Relaxed structures: Fm-3m HoTe(100) on Fm-3m NaBr(100)

5 cells of HoTe(100) on 5 of NaBr(100), with [03-1] along [01-3]; the film is strained by −3.3% and −3.3% in the plane and +0.5% along its normal. The learned potential PET-MAD placed the film on the substrate, for up to three pairs of terminations. DFT then relaxed up to 6 Å on each side of the interface, with the rest of the substrate held and the rest of the film rigid, and the same atoms of each slab alone.

The interface (35 Br, 20 Ho, 35 Na and 20 Te atoms), relaxed in r2SCAN+rVV10:
110
Lattice="4.165 8.3299 0 -8.3299 4.165 0 0 0 44.8" pbc="T T F"
Br -2.081 2.077 6.505
Br -6.246 6.242 6.505
Br -2.081 6.242 6.505
Br 2.084 6.242 6.505
Br -2.081 10.407 6.505
Na -4.162 4.162 6.634
Na 0.003 4.162 6.634
Na -4.162 8.327 6.634
Na 0.003 8.327 6.634
Na -4.162 12.492 6.634
Na -2.074 2.085 9.496
Br -4.165 4.162 9.533
Br 0 4.162 9.533
Na -6.239 6.25 9.496
Na -2.074 6.25 9.496
Na 2.091 6.25 9.496
Br -4.165 8.327 9.533
Br 0 8.327 9.533
Na -2.074 10.415 9.496
Br -4.165 12.492 9.533
Na 0 0 12.466
Br -2.083 2.083 12.466
Na -4.165 4.165 12.466
Na 0 4.165 12.466
Br -6.247 6.247 12.466
Br -2.083 6.247 12.466
Br 2.083 6.247 12.466
Na -4.165 8.33 12.466
Na 0 8.33 12.466
Br -2.083 10.412 12.466
Br 0 0 15.411
Na -2.083 2.083 15.411
Br -4.165 4.165 15.411
Br 0 4.165 15.411
Na -6.247 6.247 15.411
Na -2.083 6.247 15.411
Na 2.083 6.247 15.411
Br -4.165 8.33 15.411
Br 0 8.33 15.411
Na -2.083 10.412 15.411
Na 0 0 18.356
Br -2.083 2.083 18.356
Na -4.165 4.165 18.356
Na 0 4.165 18.356
Br -6.247 6.247 18.356
Br -2.083 6.247 18.356
Br 2.083 6.247 18.356
Na -4.165 8.33 18.356
Na 0 8.33 18.356
Br -2.083 10.412 18.356
Na -2.074 2.081 21.325
Br -4.193 4.147 21.319
Br -0.008 4.169 21.271
Na -2.094 6.237 21.324
Na -6.25 6.267 21.32
Na 2.061 6.255 21.32
Br -4.148 8.355 21.317
Br -0.029 8.357 21.319
Na -2.091 10.417 21.34
Br -4.15 12.477 21.317
Br -2.059 2.083 24.236
Na -0.012 4.172 24.237
Br -2.097 6.221 24.232
Br -6.253 6.29 24.223
Br 2.038 6.256 24.22
Na -4.197 4.168 24.265
Na -4.157 8.34 24.269
Na 4.156 8.318 24.267
Na -0.016 8.357 24.266
Br -2.1 10.424 24.684
Te -3.386 1.698 27.811
Te -0.062 4.21 27.772
Te -5.881 5.05 27.812
Te 3.26 6.722 27.81
Te -2.575 7.532 27.807
Ho -2.146 10.456 28.504
Ho -0.472 1.297 28.582
Ho -2.976 4.619 28.584
Ho 0.346 7.124 28.585
Ho -5.479 7.965 28.583
Ho -3.4 1.712 30.893
Ho -0.063 4.209 30.883
Ho -5.896 5.038 30.893
Ho 3.274 6.707 30.892
Ho -2.562 7.547 30.891
Te -0.481 1.296 31.6
Te -2.977 4.627 31.601
Te 0.354 7.124 31.601
Te -5.479 7.957 31.6
Te -2.146 10.457 31.557
Te -3.397 1.707 34.2
Te -0.065 4.206 34.2
Te -5.896 5.039 34.2
Te 3.267 6.705 34.2
Te -2.564 7.538 34.2
Ho -0.479 1.29 35.064
Ho -2.978 4.622 35.064
Ho 0.354 7.12 35.064
Ho -5.477 7.953 35.064
Ho -2.145 10.452 35.064
Ho -3.396 1.708 37.285
Ho -0.064 4.207 37.285
Ho -5.895 5.04 37.285
Ho 3.268 6.706 37.285
Ho -2.563 7.539 37.285
Te -0.48 1.293 38.181
Te -2.979 4.625 38.181
Te 0.353 7.124 38.181
Te -5.478 7.957 38.181
Te -2.146 10.456 38.181

The strained slab of Fm-3m HoTe(100) alone (20 Ho and 20 Te atoms), relaxed in r2SCAN+rVV10:
40
Lattice="4.165 8.3299 0 -8.3299 4.165 0 0 0 24" pbc="T T F"
Te -3.398 1.7 6.861
Te -0.066 4.199 6.861
Te -5.897 5.032 6.861
Te 3.266 6.698 6.861
Te -2.565 7.531 6.861
Ho -0.483 1.284 7.652
Ho -2.982 4.616 7.653
Ho 0.35 7.115 7.652
Ho -5.48 7.947 7.652
Ho -2.149 10.447 7.652
Ho -3.398 1.701 9.96
Ho -0.067 4.2 9.96
Ho -5.897 5.033 9.96
Ho 3.265 6.699 9.96
Ho -2.566 7.532 9.96
Te -0.483 1.284 10.672
Te -2.982 4.616 10.673
Te 0.35 7.115 10.672
Te -5.481 7.949 10.672
Te -2.149 10.447 10.672
Te -3.404 1.713 13.286
Te -0.072 4.212 13.286
Te -5.903 5.045 13.286
Te 3.26 6.711 13.286
Te -2.571 7.544 13.286
Ho -0.486 1.296 14.149
Ho -2.985 4.628 14.149
Ho 0.347 7.127 14.149
Ho -5.484 7.96 14.149
Ho -2.152 10.459 14.149
Ho -3.404 1.714 16.371
Ho -0.072 4.213 16.371
Ho -5.902 5.046 16.371
Ho 3.26 6.712 16.371
Ho -2.571 7.545 16.371
Te -0.487 1.299 17.267
Te -2.986 4.631 17.267
Te 0.346 7.13 17.267
Te -5.485 7.963 17.267
Te -2.153 10.462 17.267
